Relaxed structures: P-3m1 Nd2O2Se(01-11) on P4/nmm LaOF(100)

3 cells of Nd2O2Se(01-11) on 4 of LaOF(100), with [10-1-1] along [021]; the film is strained by +3.7% and −3.1% in the plane and +0.2% along its normal. The learned potential PET-MAD placed the film on the substrate, for up to three pairs of terminations. DFT then relaxed up to 6 Å on each side of the interface, with the rest of the substrate held and the rest of the film rigid, and the same atoms of each slab alone.

The interface (36 F, 36 La, 36 Nd, 72 O and 18 Se atoms), relaxed in r2SCAN+rVV10:
198
Lattice="8.1174 5.7971 0 -8.1174 5.7971 0 0 0 50.4" pbc="T T F"
O 0.004 0.122 7.423
O -4.055 5.92 7.423
O 0.004 5.92 7.423
O 4.062 5.92 7.423
F 0.006 2.889 7.495
La -6.089 7.093 7.512
La -2.03 7.093 7.512
La 2.028 7.093 7.512
La 6.087 7.093 7.512
F -4.052 8.686 7.495
F 0.007 8.686 7.495
F 4.065 8.686 7.495
F -2.029 2.913 9.442
F 2.03 2.913 9.442
La -4.059 4.572 9.351
La -0.001 4.572 9.351
La 4.058 4.572 9.351
O -6.09 5.85 9.42
O -2.031 5.85 9.42
O 2.028 5.85 9.42
O 6.086 5.85 9.42
F -2.029 8.71 9.442
F 2.03 8.71 9.442
La -0.001 10.369 9.351
F -4.058 2.899 11.475
F 0 2.899 11.475
F 4.059 2.899 11.475
O -4.059 5.788 11.469
O 0 5.788 11.469
O 4.058 5.788 11.469
La -6.09 7.045 11.508
La -2.031 7.045 11.508
La 2.028 7.045 11.508
La 6.086 7.045 11.508
F 0 8.696 11.475
O 0 11.585 11.469
F -2.029 2.899 13.51
F 2.029 2.899 13.51
La -4.059 4.543 13.51
La 0 4.543 13.51
La 4.059 4.543 13.51
O -6.088 5.797 13.51
O -2.029 5.797 13.51
O 2.029 5.797 13.51
O 6.088 5.797 13.51
F -2.029 8.696 13.51
F 2.029 8.696 13.51
La 0 10.34 13.51
O 0 0 15.54
F -4.059 2.899 15.54
F 0 2.899 15.54
F 4.059 2.899 15.54
O -4.059 5.797 15.54
O 0 5.797 15.54
O 4.059 5.797 15.54
La -6.088 7.052 15.54
La -2.029 7.052 15.54
La 2.029 7.052 15.54
La 6.088 7.052 15.54
F 0 8.696 15.54
F -2.029 2.899 17.569
F 2.029 2.899 17.569
La -4.059 4.543 17.569
La 0 4.543 17.569
La 4.059 4.543 17.569
O -6.088 5.797 17.569
O -2.029 5.797 17.569
O 2.029 5.797 17.569
O 6.088 5.797 17.569
F -2.029 8.696 17.569
F 2.029 8.696 17.569
La 0 10.34 17.569
O 0.009 0.025 19.575
F -4.045 2.9 19.604
F 0.021 2.908 19.617
F 4.03 2.907 19.621
O -4.06 5.789 19.613
O 0.002 5.798 19.635
O 4.046 5.785 19.624
La -2.043 7.042 19.577
La 2.038 7.044 19.591
La -6.081 7.064 19.584
La 6.085 7.056 19.558
F -0.001 8.692 19.61
F -2.001 2.949 21.548
O -6.064 5.788 21.636
O -2.064 5.794 21.622
O 6.071 5.756 21.575
F -2.151 8.706 21.587
F 2.149 8.691 21.602
La 0.01 10.328 21.632
F 2.022 2.91 21.685
La -4.046 4.552 21.734
O 2.051 5.8 21.66
La 0.001 4.614 21.762
La 4.029 4.579 21.755
F 0.027 8.671 23.299
La 6.105 7.121 23.428
La -2.055 7.177 23.496
O -0.009 6.079 23.63
La -6.137 7.039 23.576
La 2.015 7.152 23.582
O -0.016 11.519 23.691
F -0.022 2.857 23.768
F -3.889 3.011 23.794
O 4.095 6.018 23.811
F 3.962 2.901 23.911
O -4.078 5.879 23.883
O -1.67 8.53 25.527
O -1.65 4.835 25.588
O 6.438 6.789 25.71
Nd -0.563 10.56 26.026
Nd -3.821 4.809 26.218
Nd -0.601 2.953 26.318
Se 1.877 4.792 26.266
Se 1.852 8.639 26.284
Nd -0.547 6.647 26.383
Se -6.278 6.743 26.476
Nd -3.822 8.662 26.502
Nd 4.28 6.682 26.574
O -2.818 2.902 27.297
O 5.367 4.746 27.255
O -2.802 6.702 27.309
O -0.112 10.56 28.463
O -0.12 2.869 28.583
O -0.096 6.696 28.619
Nd 0.968 0.895 29.326
Nd 1.014 4.769 29.344
Nd 0.998 8.673 29.315
Se 3.421 2.852 29.442
Se -4.731 4.781 29.423
Se 3.426 6.703 29.447
Nd -2.325 2.861 29.596
Nd 5.861 4.757 29.567
Nd -2.328 6.687 29.613
O -1.196 0.893 30.369
O -1.199 4.768 30.391
O -1.184 8.636 30.373
O 1.46 4.79 31.64
O -6.658 6.723 31.64
O 1.46 8.655 31.64
Nd 2.592 2.9 32.43
Nd -5.525 4.832 32.43
Nd 2.592 6.765 32.43
Se -3.127 2.841 32.554
Se 4.99 4.773 32.554
Se -3.127 6.706 32.554
Nd -0.728 0.856 32.681
Nd -0.728 4.721 32.681
Nd -0.728 8.586 32.681
O 0.403 2.83 33.473
O 0.403 6.694 33.473
O 0.403 10.559 33.473
O 3.042 2.858 34.747
O -5.075 4.79 34.747
O 3.042 6.723 34.747
Nd -3.942 2.9 35.537
Nd 4.175 4.832 35.537
Nd -3.942 6.765 35.537
Se -1.544 4.773 35.661
Se 6.573 6.706 35.661
Se -1.544 8.638 35.661
Nd 0.854 2.789 35.788
Nd 0.854 6.654 35.788
Nd 0.855 10.518 35.788
O 1.985 4.762 36.58
O -6.132 6.694 36.58
O 1.985 8.627 36.58
O -3.493 2.858 37.855
O 4.624 4.79 37.855
O -3.493 6.723 37.855
Nd -2.361 4.789 38.652
Nd 5.756 6.721 38.652
Nd -2.361 8.654 38.652
Se 0.059 2.846 38.836
Se 0.059 6.711 38.836
Se 0.059 10.575 38.836
Nd 2.454 4.777 38.997
Nd -5.664 6.709 38.997
Nd 2.454 8.642 38.997
O 3.592 2.851 39.796
O -4.525 4.783 39.796
O 3.592 6.716 39.796
O -1.85 4.781 40.959
O 6.268 6.714 40.959
O -1.85 8.646 40.959
Nd -0.783 2.852 41.783
Nd -0.783 6.717 41.783
Nd -0.783 10.582 41.783
Nd -4.018 4.782 42.156
Se 1.607 4.782 42.168
Se -6.51 6.714 42.168
Nd 4.099 6.715 42.156
Nd -4.018 8.647 42.156
Se 1.607 8.646 42.168
O -2.897 2.851 42.763
O 5.22 4.784 42.763
O -2.897 6.716 42.763

The strained slab of P-3m1 Nd2O2Se(01-11) alone (36 Nd, 36 O and 18 Se atoms), relaxed in r2SCAN+rVV10:
90
Lattice="8.1174 5.7971 0 -8.1174 5.7971 0 0 0 30.72" pbc="T T F"
O -1.793 4.706 6.877
O 6.325 6.639 6.877
O -1.793 8.571 6.877
Se 1.826 4.707 7.443
Se -6.292 6.639 7.443
Se 1.826 8.571 7.443
Nd -0.709 2.774 7.479
Nd -0.709 6.639 7.479
Nd -0.709 10.503 7.479
Nd -3.905 4.707 7.851
Nd 4.212 6.639 7.851
Nd -3.905 8.571 7.851
O -2.848 2.774 8.633
O 5.27 4.706 8.633
O -2.847 6.639 8.633
O -0.149 2.772 9.767
O -0.149 6.636 9.767
O -0.149 10.501 9.767
Nd 0.973 0.843 10.527
Nd 0.973 4.708 10.527
Nd 0.973 8.573 10.527
Se 3.386 2.774 10.724
Se -4.732 4.706 10.724
Se 3.386 6.639 10.724
Nd -2.303 2.766 10.886
Nd 5.815 4.698 10.886
Nd -2.303 6.631 10.886
O -1.191 4.696 11.63
O 6.926 6.628 11.63
O -1.191 8.561 11.63
O 1.441 4.725 12.899
O -6.676 6.658 12.899
O 1.441 8.59 12.899
Nd 2.574 2.835 13.689
Nd -5.544 4.767 13.689
Nd 2.574 6.699 13.689
Se -3.145 2.776 13.813
Se 4.972 4.708 13.813
Se -3.145 6.64 13.813
Nd -0.747 0.791 13.94
Nd -0.747 4.656 13.94
Nd -0.747 8.521 13.94
O 0.384 2.764 14.732
O 0.384 6.629 14.732
O 0.384 10.494 14.732
O 3.023 2.793 16.006
O -5.094 4.725 16.006
O 3.023 6.658 16.006
Nd -3.961 2.835 16.796
Nd 4.156 4.767 16.796
Nd -3.961 6.699 16.796
Se -1.563 4.708 16.92
Se 6.554 6.64 16.92
Se -1.563 8.573 16.92
Nd 0.836 2.724 17.047
Nd 0.836 6.588 17.047
Nd 0.836 10.453 17.047
O 1.966 4.697 17.84
O -6.151 6.629 17.84
O 1.966 8.562 17.84
O -3.512 2.793 19.114
O 4.606 4.725 19.114
O -3.512 6.658 19.114
Nd -2.38 4.724 19.911
Nd 5.738 6.656 19.911
Nd -2.38 8.589 19.911
Se 0.04 2.781 20.095
Se 0.04 6.646 20.095
Se 0.04 10.51 20.095
Nd 2.435 4.712 20.256
Nd -5.682 6.644 20.256
Nd 2.435 8.576 20.256
O 3.573 2.786 21.055
O -4.544 4.718 21.055
O 3.573 6.65 21.055
O -1.868 4.716 22.218
O 6.249 6.649 22.218
O -1.868 8.581 22.218
Nd -0.801 2.787 23.042
Nd -0.801 6.652 23.042
Nd -0.801 10.517 23.042
Nd -4.037 4.717 23.415
Se 1.588 4.716 23.427
Se -6.529 6.649 23.427
Nd 4.08 6.65 23.415
Nd -4.037 8.582 23.415
Se 1.588 8.581 23.427
O -2.916 2.786 24.022
O 5.201 4.718 24.022
O -2.916 6.651 24.022
